Relaxed structures from a DFT study of interstitial H at the Si core of the basal 30° Shockley partial in SiC (P63mc)

They can include metastable forms and reference structures, such as a clean host or a free molecule. Learned potentials proposed many of the starting structures, and made any amorphous part.

The defect in the dipole's cell (C448HSi448, net moment 1 μB), relaxed in r2SCAN:
897
Lattice="19.1785 -20.1684 -0.681 18.2296 20.1684 0.7312 0 0 12.3107" pbc="T T T"
Si 11.869 0.264 0.046
Si 20.813 -2.201 0.131
C 15.395 -0.331 0.086
C 17.269 -17.958 0.191
Si 20.835 -17.333 0.196
C 20.887 -15.443 0.249
C 20.895 -5.355 0.241
Si 19.104 -4.73 0.228
C 19.049 -2.836 0.157
C 24.429 -2.801 0.184
Si 15.491 -2.22 0.193
Si 26.206 -2.136 0.195
C 15.552 -15.435 0.285
Si 19.114 -14.81 0.26
C 19.141 -12.914 0.291
C 24.502 -12.928 0.314
Si 15.585 -12.289 0.325
Si 20.925 -12.291 0.291
C 15.593 -10.404 0.325
C 20.932 -10.399 0.302
Si 17.369 -9.773 0.302
Si 22.714 -9.764 0.323
C 17.362 -7.88 0.284
C 22.705 -7.863 0.317
Si 15.583 -7.262 0.298
Si 20.918 -7.246 0.283
C 15.562 -5.376 0.271
Si 13.782 -4.757 0.311
Si 24.472 -4.698 0.278
C 13.742 -2.864 0.275
Si 10.25 -2.319 0.337
C 13.806 -12.904 0.364
C 10.257 -10.39 0.427
C 26.288 -10.405 0.384
Si 12.037 -9.775 0.376
C 12.033 -7.893 0.356
Si 10.253 -7.286 0.417
Si 26.284 -7.214 0.392
C 10.249 -5.414 0.421
C 26.279 -5.302 0.358
Si 28.071 -9.769 0.45
C 28.067 -7.857 0.476
Si 8.479 -4.786 0.495
Si 29.895 -4.699 0.544
C 8.486 -2.907 0.535
C 31.673 -5.351 0.596
C 29.938 -2.801 0.604
Si 8.667 0.247 0.591
C 3.22 -2.846 0.666
Si 4.998 -2.223 0.65
Si 31.751 -2.191 0.691
C 5.073 -0.328 0.748
C 31.873 -0.297 0.839
Si 3.325 0.311 0.777
Si 35.421 0.32 0.836
Si 30.129 0.343 0.917
C 3.425 2.202 0.873
Si 7.05 2.786 0.938
C 8.848 2.114 0.989
C 30.197 2.242 1.025
Si 33.739 2.845 0.961
C 7.09 4.684 0.996
Si 5.303 5.337 0.964
Si 7.112 7.859 1.04
Si 28.474 2.972 1.137
Si 10.698 5.296 1.122
Si 32.017 5.374 1.07
C 10.69 7.21 1.124
C 28.491 4.83 1.16
Si 26.709 5.421 1.24
C 26.708 7.298 1.231
Si 12.473 7.851 1.206
Si 28.488 7.905 1.172
C 12.465 9.752 1.216
Si 24.926 10.399 1.227
C 24.929 12.28 1.223
Si 12.472 12.922 1.248
C 24.991 2.249 1.309
C 12.498 4.682 1.258
C 23.18 4.752 1.321
Si 16.077 5.348 1.327
Si 21.403 5.372 1.341
C 16.053 7.245 1.283
C 21.383 7.264 1.309
Si 17.828 7.875 1.304
Si 23.153 7.896 1.284
C 17.818 9.764 1.292
C 23.149 9.776 1.265
Si 14.249 10.388 1.261
Si 19.597 10.398 1.292
C 14.253 12.289 1.282
C 19.604 12.291 1.299
Si 17.828 12.914 1.308
Si 23.158 12.908 1.269
C 17.853 14.803 1.339
C 23.174 14.791 1.3
Si 16.081 15.437 1.338
Si 21.41 15.43 1.337
Si 25.044 0.343 1.411
C 14.341 2.188 1.422
C 19.706 2.215 1.428
Si 12.524 2.785 1.353
Si 17.918 2.836 1.426
Si 23.221 2.864 1.368
C 17.866 4.725 1.358
C 16.133 17.333 1.399
Si 17.922 17.963 1.416
C 23.316 -0.301 1.511
Si 19.804 0.319 1.533
C 18.002 19.858 1.494
C 18.057 -0.323 1.574
Si 14.452 0.297 1.6
C 19.931 -17.96 1.72
Si 18.166 -17.33 1.739
C 16.393 -2.847 1.732
C 21.724 -2.826 1.693
Si 18.149 -2.212 1.685
Si 23.493 -2.183 1.685
C 12.663 -0.353 1.694
C 18.215 -15.44 1.793
Si 16.446 -14.807 1.824
Si 21.793 -14.816 1.797
C 21.819 -12.917 1.828
Si 18.252 -12.291 1.835
C 18.26 -10.403 1.84
Si 20.039 -9.769 1.838
C 14.695 -7.881 1.847
C 20.03 -7.873 1.824
Si 18.248 -7.254 1.816
C 18.225 -5.366 1.78
C 23.58 -5.338 1.818
Si 16.441 -4.74 1.792
Si 21.78 -4.72 1.774
C 27.206 -2.728 1.81
Si 12.828 -2.235 1.807
C 16.471 -12.914 1.855
Si 12.924 -12.275 1.914
Si 23.606 -12.295 1.85
C 12.928 -10.398 1.906
C 23.61 -10.397 1.868
Si 14.703 -9.772 1.867
Si 25.394 -9.761 1.914
C 25.388 -7.849 1.92
Si 12.913 -7.267 1.883
Si 23.597 -7.232 1.86
C 12.894 -5.38 1.867
Si 11.114 -4.759 1.943
Si 27.191 -4.657 1.902
Si 9.364 -9.775 1.975
C 9.362 -7.899 1.962
Si 7.589 -7.277 2.022
Si 28.966 -7.226 2.033
C 7.598 -5.401 2.045
C 11.067 -2.833 1.95
C 28.976 -5.321 2.051
Si 5.838 -4.751 2.105
Si 7.665 -2.26 2.117
Si 29.049 -2.16 2.148
Si 32.583 -4.724 2.159
C 5.876 -2.857 2.163
C 32.635 -2.827 2.225
Si 2.347 -2.21 2.216
C 7.826 -0.368 2.195
Si 34.433 -2.202 2.265
C 2.419 -0.315 2.293
Si 0.666 0.318 2.316
Si 6.025 0.286 2.277
C 34.525 -0.307 2.363
Si 32.768 0.329 2.398
Si 27.611 0.55 2.39
C 6.125 2.174 2.444
Si 4.344 2.819 2.43
C 29.262 -0.296 2.467
C 32.845 2.219 2.495
C 4.394 4.712 2.487
Si 9.781 2.726 2.619
Si 31.09 2.859 2.565
C 9.791 4.644 2.625
C 31.125 4.749 2.614
Si 8.001 5.308 2.559
C 8.008 7.221 2.584
C 27.614 2.386 2.692
Si 29.371 5.422 2.691
C 29.377 7.298 2.702
Si 9.793 7.848 2.652
C 9.787 9.754 2.679
Si 11.57 10.391 2.745
Si 25.85 2.917 2.816
C 25.824 4.792 2.796
Si 13.395 5.328 2.799
Si 24.054 5.397 2.843
C 13.376 7.229 2.76
C 18.721 7.254 2.85
C 24.042 7.282 2.82
Si 15.155 7.864 2.81
Si 20.494 7.883 2.846
Si 25.817 7.903 2.776
C 15.144 9.757 2.806
C 20.486 9.769 2.829
C 25.815 9.777 2.758
Si 16.926 10.393 2.828
Si 22.262 10.401 2.809
C 11.57 12.298 2.772
C 16.932 12.29 2.842
C 22.268 12.289 2.811
Si 15.153 12.914 2.83
Si 20.495 12.914 2.839
C 25.981 -0.275 2.92
C 11.607 2.134 2.896
C 22.359 2.228 2.93
Si 15.239 2.823 2.95
C 15.191 4.712 2.867
C 20.528 4.734 2.893
Si 18.746 5.359 2.889
C 15.179 14.806 2.862
C 20.517 14.8 2.87
Si 18.749 15.435 2.888
C 18.795 17.329 2.945
Si 22.444 0.333 3.042
C 17.038 2.205 2.975
Si 20.579 2.846 2.952
C 15.403 -0.335 3.131
C 20.698 -0.313 3.093
Si 17.149 0.309 3.088
C 19.049 -2.835 3.239
Si 20.813 -2.201 3.213
C 17.27 -17.958 3.269
Si 20.836 -17.334 3.271
C 20.888 -15.443 3.326
Si 19.114 -14.81 3.337
C 15.563 -5.377 3.346
C 20.895 -5.356 3.321
Si 19.104 -4.73 3.308
C 13.743 -2.868 3.332
C 24.438 -2.796 3.259
Si 15.492 -2.223 3.258
Si 26.22 -2.12 3.26
Si 11.792 0.254 3.295
C 15.553 -15.436 3.363
C 13.806 -12.905 3.442
C 19.141 -12.915 3.368
C 24.5 -12.925 3.391
Si 15.585 -12.289 3.401
Si 20.926 -12.291 3.369
C 15.593 -10.405 3.4
C 20.932 -10.399 3.38
Si 17.369 -9.773 3.379
Si 22.714 -9.765 3.401
C 12.033 -7.893 3.433
C 17.362 -7.88 3.36
C 22.705 -7.864 3.395
Si 15.583 -7.262 3.376
Si 20.918 -7.246 3.362
C 26.282 -5.299 3.434
Si 13.783 -4.759 3.384
Si 24.476 -4.694 3.354
C 10.257 -10.39 3.505
C 26.288 -10.405 3.462
Si 12.037 -9.775 3.452
Si 28.071 -9.769 3.528
Si 10.253 -7.288 3.485
Si 26.285 -7.212 3.469
C 10.248 -5.417 3.492
C 28.067 -7.857 3.554
Si 8.476 -4.792 3.584
Si 29.897 -4.704 3.625
C 8.474 -2.918 3.646
Si 10.229 -2.317 3.597
C 31.675 -5.354 3.675
C 3.22 -2.845 3.737
C 29.944 -2.81 3.692
Si 4.999 -2.222 3.719
Si 31.755 -2.191 3.772
C 5.082 -0.328 3.792
Si 3.329 0.311 3.834
Si 8.593 0.261 3.841
C 31.879 -0.297 3.928
Si 35.424 0.32 3.915
C 3.428 2.201 3.948
Si 30.128 0.341 4.007
Si 7.036 2.802 4.023
Si 33.739 2.844 4.038
Si 5.3 5.342 4.043
C 8.812 2.138 4.085
C 30.203 2.235 4.11
C 7.082 4.694 4.075
Si 32.018 5.373 4.147
Si 7.111 7.859 4.118
C 10.218 -0.508 4.159
H 27.485 0.556 4.24
Si 28.477 2.943 4.223
C 28.489 4.812 4.242
Si 10.7 5.296 4.196
C 10.691 7.21 4.2
C 12.503 4.687 4.329
Si 26.712 5.415 4.316
C 26.709 7.294 4.309
Si 12.473 7.851 4.283
Si 28.487 7.906 4.25
C 12.465 9.752 4.293
C 23.15 9.775 4.343
Si 14.249 10.388 4.339
Si 24.927 10.399 4.304
C 24.929 12.281 4.299
Si 12.473 12.92 4.326
Si 23.159 12.908 4.345
C 25.013 2.253 4.39
Si 12.537 2.795 4.425
Si 23.232 2.861 4.446
C 17.865 4.723 4.436
C 23.185 4.75 4.399
Si 16.076 5.347 4.405
Si 21.407 5.37 4.419
C 16.052 7.243 4.361
C 21.385 7.263 4.386
Si 17.828 7.874 4.382
Si 23.154 7.896 4.361
C 17.818 9.763 4.37
Si 19.597 10.397 4.37
C 14.254 12.289 4.359
C 19.604 12.291 4.377
Si 17.828 12.913 4.386
C 17.853 14.803 4.417
C 23.174 14.791 4.373
Si 16.082 15.437 4.416
Si 21.41 15.43 4.412
Si 25.113 0.357 4.483
C 14.357 2.19 4.494
C 19.704 2.214 4.506
Si 17.916 2.834 4.505
C 16.133 17.332 4.477
Si 17.923 17.962 4.495
C 23.364 -0.293 4.59
Si 19.797 0.318 4.614
C 18.004 19.858 4.574
C 18.041 -0.321 4.655
Si 14.537 0.296 4.662
C 19.934 -17.961 4.798
Si 18.168 -17.331 4.817
C 16.383 -2.843 4.811
C 21.733 -2.822 4.77
Si 18.143 -2.21 4.764
Si 23.506 -2.179 4.761
C 12.847 -0.368 4.75
C 18.216 -15.441 4.871
Si 16.446 -14.807 4.902
Si 21.789 -14.812 4.876
C 16.471 -12.913 4.932
C 21.817 -12.915 4.906
Si 18.252 -12.291 4.912
Si 23.606 -12.295 4.929
C 18.259 -10.403 4.917
C 23.61 -10.397 4.947
Si 14.707 -9.778 4.944
Si 20.038 -9.769 4.916
C 14.706 -7.894 4.924
C 20.029 -7.873 4.902
Si 18.246 -7.254 4.894
Si 23.598 -7.232 4.937
C 12.928 -5.42 4.944
C 18.222 -5.365 4.858
C 23.582 -5.337 4.894
Si 16.436 -4.738 4.871
Si 21.784 -4.718 4.851
C 27.206 -2.718 4.892
Si 12.874 -2.262 4.881
Si 12.925 -12.275 4.991
C 12.929 -10.397 4.984
Si 25.394 -9.761 4.991
C 9.365 -7.891 5.04
C 25.388 -7.848 4.997
Si 12.93 -7.287 4.961
Si 11.154 -4.838 5.018
Si 27.191 -4.653 4.979
C 11.167 -3.009 5.02
Si 9.366 -9.771 5.053
Si 7.588 -7.279 5.101
Si 28.965 -7.227 5.111
C 7.59 -5.406 5.125
C 28.975 -5.323 5.129
Si 5.828 -4.757 5.183
Si 32.584 -4.726 5.237
C 5.843 -2.871 5.243
Si 7.602 -2.252 5.199
Si 29.048 -2.157 5.227
C 32.638 -2.83 5.305
Si 2.355 -2.21 5.293
Si 34.435 -2.203 5.344
C 7.614 -0.358 5.295
C 2.438 -0.314 5.37
C 34.531 -0.308 5.442
Si 0.675 0.316 5.393
Si 5.928 0.302 5.368
Si 32.778 0.328 5.476
C 6.101 2.188 5.525
Si 4.333 2.831 5.51
C 29.268 -0.292 5.559
C 32.85 2.219 5.574
Si 31.098 2.861 5.642
C 4.388 4.72 5.565
Si 8.003 5.309 5.636
Si 27.622 0.554 5.728
Si 9.8 2.739 5.687
C 9.797 4.652 5.702
C 31.127 4.75 5.692
C 8.008 7.221 5.662
Si 9.793 7.848 5.73
C 27.619 2.399 5.809
Si 29.372 5.42 5.766
C 13.374 7.227 5.839
C 29.378 7.296 5.779
C 9.787 9.754 5.757
C 25.816 9.778 5.836
Si 11.57 10.391 5.823
C 11.57 12.298 5.85
C 10.244 -0.516 5.899
Si 25.85 2.924 5.905
C 15.19 4.711 5.948
C 25.826 4.795 5.877
Si 13.393 5.324 5.88
Si 24.054 5.398 5.922
C 18.722 7.254 5.927
C 24.043 7.282 5.898
Si 15.154 7.863 5.888
Si 20.495 7.883 5.923
Si 25.819 7.903 5.853
C 15.144 9.757 5.884
C 20.487 9.769 5.907
Si 16.926 10.392 5.906
Si 22.263 10.402 5.887
C 16.932 12.289 5.92
C 22.269 12.291 5.888
Si 15.154 12.913 5.908
Si 20.496 12.914 5.916
C 15.18 14.805 5.94
C 20.518 14.801 5.947
C 11.638 2.153 5.955
C 22.363 2.228 6.005
Si 15.235 2.821 6.03
Si 20.58 2.845 6.028
C 20.529 4.734 5.97
Si 18.747 5.359 5.966
Si 18.75 15.435 5.965
C 18.798 17.33 6.023
C 25.99 -0.276 6.076
Si 22.461 0.334 6.115
C 17.035 2.205 6.056
C 15.395 -0.331 6.242
C 20.71 -0.312 6.166
Si 11.868 0.264 6.201
Si 17.145 0.31 6.186
C 17.271 -17.958 6.348
C 19.052 -2.834 6.313
C 24.44 -2.797 6.338
Si 15.491 -2.22 6.348
Si 20.818 -2.2 6.288
Si 20.835 -17.334 6.351
C 15.553 -15.435 6.441
C 20.887 -15.443 6.404
Si 19.113 -14.81 6.415
C 19.141 -12.914 6.446
Si 20.925 -12.291 6.447
C 17.362 -7.88 6.439
Si 20.918 -7.245 6.439
C 15.562 -5.376 6.427
C 20.897 -5.354 6.397
Si 19.105 -4.73 6.384
Si 24.476 -4.695 6.432
C 13.742 -2.864 6.431
Si 26.222 -2.134 6.355
C 13.806 -12.904 6.52
C 24.502 -12.928 6.469
Si 15.585 -12.289 6.48
C 15.593 -10.405 6.48
C 20.932 -10.399 6.458
C 26.288 -10.405 6.539
Si 12.037 -9.775 6.531
Si 17.369 -9.773 6.457
Si 22.714 -9.764 6.479
C 12.033 -7.893 6.511
C 22.706 -7.863 6.472
Si 15.582 -7.262 6.454
Si 26.285 -7.212 6.546
C 26.282 -5.299 6.511
Si 13.782 -4.757 6.467
Si 10.249 -2.319 6.492
C 10.257 -10.391 6.583
Si 28.071 -9.77 6.606
C 28.067 -7.857 6.632
Si 10.253 -7.286 6.572
C 10.249 -5.414 6.576
Si 8.479 -4.786 6.651
Si 29.897 -4.707 6.701
C 8.486 -2.907 6.69
Si 8.667 0.247 6.747
C 31.675 -5.355 6.753
C 3.22 -2.846 6.821
C 29.945 -2.814 6.767
Si 4.998 -2.223 6.805
Si 31.758 -2.194 6.85
C 5.073 -0.328 6.904
Si 3.325 0.311 6.932
C 31.893 -0.299 7.007
Si 35.423 0.319 6.995
C 3.425 2.202 7.029
Si 30.157 0.345 7.075
C 8.847 2.114 7.144
Si 7.05 2.786 7.093
Si 33.741 2.844 7.118
Si 5.303 5.337 7.12
C 30.215 2.241 7.189
C 7.09 4.684 7.151
Si 32.019 5.374 7.225
Si 7.112 7.859 7.195
Si 28.495 2.966 7.311
C 28.494 4.824 7.326
Si 10.698 5.296 7.277
C 10.69 7.21 7.279
Si 28.489 7.904 7.328
C 12.497 4.683 7.413
Si 26.713 5.419 7.396
C 16.053 7.244 7.438
C 26.71 7.296 7.387
Si 12.473 7.851 7.361
Si 23.154 7.895 7.439
C 12.465 9.752 7.371
C 17.818 9.764 7.447
C 23.15 9.775 7.42
Si 14.249 10.388 7.417
Si 19.597 10.398 7.447
Si 24.927 10.398 7.383
C 14.254 12.288 7.437
C 24.929 12.28 7.378
Si 12.474 12.92 7.403
Si 23.159 12.907 7.425
C 24.999 2.257 7.472
Si 12.524 2.785 7.509
Si 23.223 2.865 7.525
C 17.866 4.725 7.513
C 23.183 4.752 7.476
Si 16.077 5.348 7.482
Si 21.405 5.372 7.497
C 21.384 7.263 7.464
Si 17.828 7.875 7.459
C 19.604 12.291 7.454
Si 17.828 12.913 7.463
C 17.853 14.803 7.495
C 23.174 14.791 7.456
Si 16.082 15.436 7.494
Si 21.41 15.43 7.492
Si 25.092 0.364 7.592
C 14.34 2.188 7.577
C 19.706 2.215 7.581
Si 17.918 2.836 7.581
C 16.133 17.332 7.556
Si 17.923 17.962 7.573
C 18.059 -0.322 7.729
C 23.357 -0.295 7.679
Si 19.806 0.32 7.688
C 18.004 19.858 7.651
C 21.733 -2.821 7.849
Si 18.15 -2.211 7.84
Si 23.506 -2.18 7.842
C 12.662 -0.353 7.849
Si 14.451 0.297 7.755
C 19.931 -17.96 7.876
Si 18.167 -17.33 7.895
C 18.216 -15.44 7.949
C 18.225 -5.366 7.935
Si 16.441 -4.74 7.947
Si 21.783 -4.718 7.929
C 16.394 -2.847 7.887
Si 16.447 -14.806 7.98
Si 21.793 -14.816 7.953
C 16.471 -12.914 8.01
C 21.819 -12.917 7.983
Si 18.252 -12.291 7.99
Si 23.606 -12.295 8.006
C 18.26 -10.403 7.995
C 23.61 -10.397 8.024
Si 14.703 -9.772 8.022
Si 20.039 -9.769 7.993
C 14.695 -7.881 8.002
C 20.03 -7.873 7.979
Si 12.913 -7.267 8.038
Si 18.248 -7.254 7.971
Si 23.598 -7.231 8.015
C 12.894 -5.38 8.022
C 23.583 -5.335 7.973
C 27.204 -2.728 7.974
Si 12.828 -2.235 7.962
Si 12.925 -12.275 8.07
C 12.928 -10.398 8.062
Si 9.364 -9.775 8.13
Si 25.394 -9.761 8.068
C 9.362 -7.899 8.117
C 25.388 -7.849 8.074
Si 11.114 -4.759 8.099
Si 27.19 -4.66 8.059
C 11.067 -2.833 8.106
Si 7.589 -7.277 8.177
Si 28.965 -7.227 8.19
C 7.598 -5.401 8.2
C 28.975 -5.323 8.207
Si 5.838 -4.751 8.26
Si 32.583 -4.725 8.316
C 5.876 -2.857 8.319
Si 7.665 -2.26 8.272
Si 29.041 -2.167 8.293
C 32.635 -2.828 8.386
Si 2.348 -2.21 8.371
Si 34.434 -2.203 8.424
C 7.826 -0.368 8.35
C 2.42 -0.315 8.449
Si 6.025 0.286 8.432
C 34.526 -0.308 8.525
Si 0.668 0.318 8.472
C 29.233 -0.287 8.586
Si 32.77 0.329 8.561
Si 27.606 0.551 8.593
C 6.125 2.174 8.6
Si 4.344 2.819 8.585
C 4.394 4.712 8.643
C 32.851 2.219 8.655
Si 31.1 2.863 8.725
Si 8.001 5.308 8.714
C 8.008 7.22 8.74
Si 9.781 2.726 8.774
C 9.791 4.644 8.78
C 31.128 4.751 8.772
Si 9.793 7.848 8.808
C 9.787 9.754 8.835
C 27.611 2.363 8.862
Si 29.373 5.421 8.852
C 13.375 7.229 8.915
C 29.378 7.297 8.86
Si 25.818 7.903 8.932
C 25.815 9.777 8.913
Si 11.57 10.39 8.901
C 11.57 12.298 8.927
Si 25.842 2.923 8.983
C 15.191 4.712 9.022
C 20.527 4.735 9.048
C 25.827 4.793 8.954
Si 13.395 5.328 8.954
Si 18.745 5.36 9.044
Si 24.053 5.397 9
C 18.721 7.254 9.005
C 24.043 7.282 8.976
Si 15.154 7.864 8.966
Si 20.494 7.883 9.001
C 15.144 9.757 8.962
C 20.486 9.769 8.984
Si 16.926 10.393 8.984
Si 22.262 10.401 8.964
C 16.932 12.289 8.997
C 22.268 12.289 8.966
Si 15.153 12.913 8.986
Si 20.495 12.913 8.994
C 15.179 14.806 9.018
C 20.517 14.8 9.025
Si 18.749 15.434 9.043
C 11.607 2.135 9.051
C 17.037 2.205 9.129
C 22.355 2.23 9.083
Si 15.239 2.823 9.104
Si 20.576 2.847 9.106
C 18.795 17.328 9.101
C 20.7 -0.312 9.244
C 26.042 -0.256 9.16
Si 17.148 0.309 9.242
Si 22.447 0.335 9.197
C 15.402 -0.335 9.285
C 17.272 -17.958 9.426
Si 20.837 -17.334 9.427
C 19.05 -2.835 9.393
C 24.446 -2.79 9.417
Si 15.491 -2.223 9.413
Si 20.815 -2.2 9.367
Si 26.233 -2.129 9.441
Si 11.792 0.254 9.45
C 15.554 -15.435 9.519
C 20.888 -15.443 9.482
Si 19.114 -14.81 9.493
C 19.141 -12.914 9.524
C 24.499 -12.925 9.547
Si 20.926 -12.291 9.524
C 20.932 -10.399 9.535
Si 17.369 -9.773 9.534
C 17.362 -7.88 9.515
C 22.706 -7.863 9.55
Si 15.583 -7.262 9.531
Si 20.918 -7.245 9.517
C 15.563 -5.377 9.501
C 20.896 -5.354 9.475
Si 13.783 -4.759 9.539
Si 19.104 -4.73 9.463
Si 24.478 -4.692 9.51
C 13.742 -2.868 9.487
C 13.807 -12.904 9.598
Si 15.586 -12.289 9.557
C 15.593 -10.404 9.555
C 26.288 -10.405 9.617
Si 12.037 -9.775 9.607
Si 22.714 -9.764 9.556
C 12.033 -7.893 9.589
Si 10.253 -7.287 9.641
Si 26.285 -7.214 9.624
C 10.248 -5.417 9.647
C 26.282 -5.303 9.59
C 10.257 -10.389 9.661
Si 28.071 -9.77 9.683
C 28.067 -7.858 9.71
Si 8.476 -4.792 9.739
C 31.671 -5.351 9.83
Si 29.892 -4.7 9.78
C 8.474 -2.918 9.801
C 29.932 -2.799 9.845
Si 10.229 -2.317 9.753
C 3.22 -2.845 9.893
Si 5 -2.222 9.875
Si 31.745 -2.188 9.928
C 5.083 -0.328 9.947
Si 3.329 0.311 9.99
Si 8.594 0.261 9.996
C 31.847 -0.293 10.082
Si 35.425 0.32 10.073
C 3.428 2.201 10.103
Si 30.088 0.358 10.16
C 8.812 2.138 10.24
Si 7.036 2.802 10.178
Si 33.742 2.846 10.196
C 7.082 4.694 10.23
Si 5.3 5.342 10.198
C 10.218 -0.508 10.315
C 30.201 2.243 10.263
Si 32.02 5.375 10.304
Si 7.111 7.859 10.273
Si 28.472 2.931 10.39
C 28.486 4.804 10.399
Si 10.7 5.296 10.351
C 10.691 7.21 10.355
Si 12.473 7.851 10.438
Si 28.488 7.908 10.406
C 12.465 9.752 10.449
C 24.992 2.261 10.543
C 12.503 4.687 10.484
Si 26.712 5.417 10.475
C 16.052 7.244 10.516
C 21.384 7.264 10.542
C 26.71 7.295 10.465
Si 17.828 7.875 10.537
Si 23.154 7.896 10.516
C 17.818 9.764 10.525
C 23.15 9.776 10.498
Si 14.249 10.388 10.494
Si 19.597 10.398 10.525
Si 24.927 10.399 10.46
C 14.253 12.29 10.515
C 19.604 12.291 10.533
C 24.929 12.281 10.455
Si 12.472 12.922 10.481
Si 17.828 12.913 10.541
Si 23.159 12.908 10.5
C 23.174 14.791 10.529
C 14.357 2.19 10.649
Si 12.537 2.795 10.58
Si 23.219 2.866 10.601
C 17.864 4.724 10.591
C 23.18 4.754 10.554
Si 16.076 5.347 10.56
Si 21.403 5.373 10.574
C 17.853 14.803 10.573
Si 16.082 15.436 10.572
Si 21.41 15.43 10.567
C 16.134 17.331 10.634
C 23.354 -0.29 10.74
Si 25.1 0.369 10.658
C 19.702 2.214 10.66
Si 17.914 2.834 10.659
Si 17.923 17.962 10.651
C 18.004 19.858 10.731
C 18.038 -0.322 10.807
Si 14.537 0.296 10.817
Si 19.792 0.318 10.765
C 21.732 -2.821 10.924
Si 18.142 -2.21 10.918
Si 23.503 -2.175 10.916
C 12.847 -0.368 10.906
C 19.935 -17.961 10.953
Si 18.169 -17.33 10.973
C 18.217 -15.44 11.027
Si 21.789 -14.812 11.031
Si 18.246 -7.254 11.049
C 18.222 -5.365 11.013
C 23.582 -5.336 11.048
Si 16.436 -4.739 11.026
Si 21.783 -4.718 11.006
C 16.382 -2.844 10.965
Si 12.874 -2.262 11.036
Si 16.447 -14.806 11.058
C 16.471 -12.912 11.088
C 21.817 -12.915 11.062
Si 12.925 -12.274 11.146
Si 18.252 -12.291 11.068
Si 23.606 -12.295 11.084
C 12.929 -10.397 11.139
C 18.259 -10.402 11.073
C 23.61 -10.398 11.102
Si 14.708 -9.778 11.1
Si 20.038 -9.769 11.071
Si 25.394 -9.761 11.146
C 14.706 -7.894 11.079
C 20.029 -7.873 11.057
Si 12.93 -7.287 11.116
Si 23.597 -7.232 11.092
C 12.928 -5.42 11.099
Si 27.188 -4.661 11.138
C 27.196 -2.735 11.052
Si 9.366 -9.771 11.208
C 9.365 -7.891 11.195
C 25.388 -7.849 11.152
Si 11.154 -4.838 11.173
C 11.167 -3.009 11.175
Si 7.588 -7.279 11.256
Si 28.965 -7.227 11.267
C 7.59 -5.406 11.28
C 28.973 -5.322 11.285
Si 5.828 -4.757 11.338
Si 32.582 -4.724 11.392
C 5.843 -2.871 11.398
Si 7.602 -2.252 11.354
Si 2.355 -2.21 11.449
Si 29.02 -2.147 11.379
C 32.634 -2.828 11.458
Si 34.432 -2.202 11.498
C 7.614 -0.359 11.451
C 2.439 -0.314 11.525
Si 0.677 0.316 11.549
Si 5.929 0.302 11.524
C 34.521 -0.307 11.594
Si 32.765 0.33 11.626
C 29.155 -0.262 11.669
C 6.101 2.188 11.68
C 32.846 2.22 11.728
Si 4.333 2.831 11.665
C 4.388 4.72 11.721
Si 9.8 2.739 11.842
Si 31.094 2.862 11.798
C 31.126 4.751 11.847
Si 8.003 5.309 11.791
C 8.008 7.221 11.818
C 27.586 2.375 11.928
C 9.797 4.652 11.857
Si 29.372 5.422 11.919
C 29.378 7.298 11.932
Si 9.793 7.847 11.885
C 9.787 9.753 11.912
C 25.82 4.798 12.032
Si 13.393 5.324 12.035
C 13.374 7.227 11.994
Si 15.154 7.864 12.043
Si 25.817 7.905 12.009
C 15.144 9.757 12.039
C 25.816 9.779 11.991
Si 11.57 10.391 11.978
Si 22.263 10.402 12.042
C 11.569 12.299 12.005
C 22.269 12.291 12.043
C 10.244 -0.516 12.055
C 11.638 2.153 12.11
Si 25.833 2.929 12.053
C 15.189 4.711 12.103
C 20.527 4.735 12.125
Si 18.745 5.36 12.121
Si 24.05 5.401 12.077
C 18.721 7.254 12.082
C 24.042 7.284 12.053
Si 20.494 7.884 12.078
C 20.486 9.77 12.062
Si 16.925 10.392 12.062
C 16.932 12.289 12.075
Si 15.153 12.914 12.063
Si 20.496 12.914 12.072
C 15.179 14.806 12.095
C 20.519 14.801 12.103
Si 18.751 15.435 12.121
C 25.942 -0.286 12.19
C 17.035 2.205 12.212
C 22.354 2.229 12.16
Si 15.236 2.821 12.185
Si 20.575 2.847 12.183
C 18.799 17.33 12.179
C 20.695 -0.314 12.315
Si 17.145 0.31 12.34
Si 22.44 0.334 12.263
Si 27.584 0.557 12.317
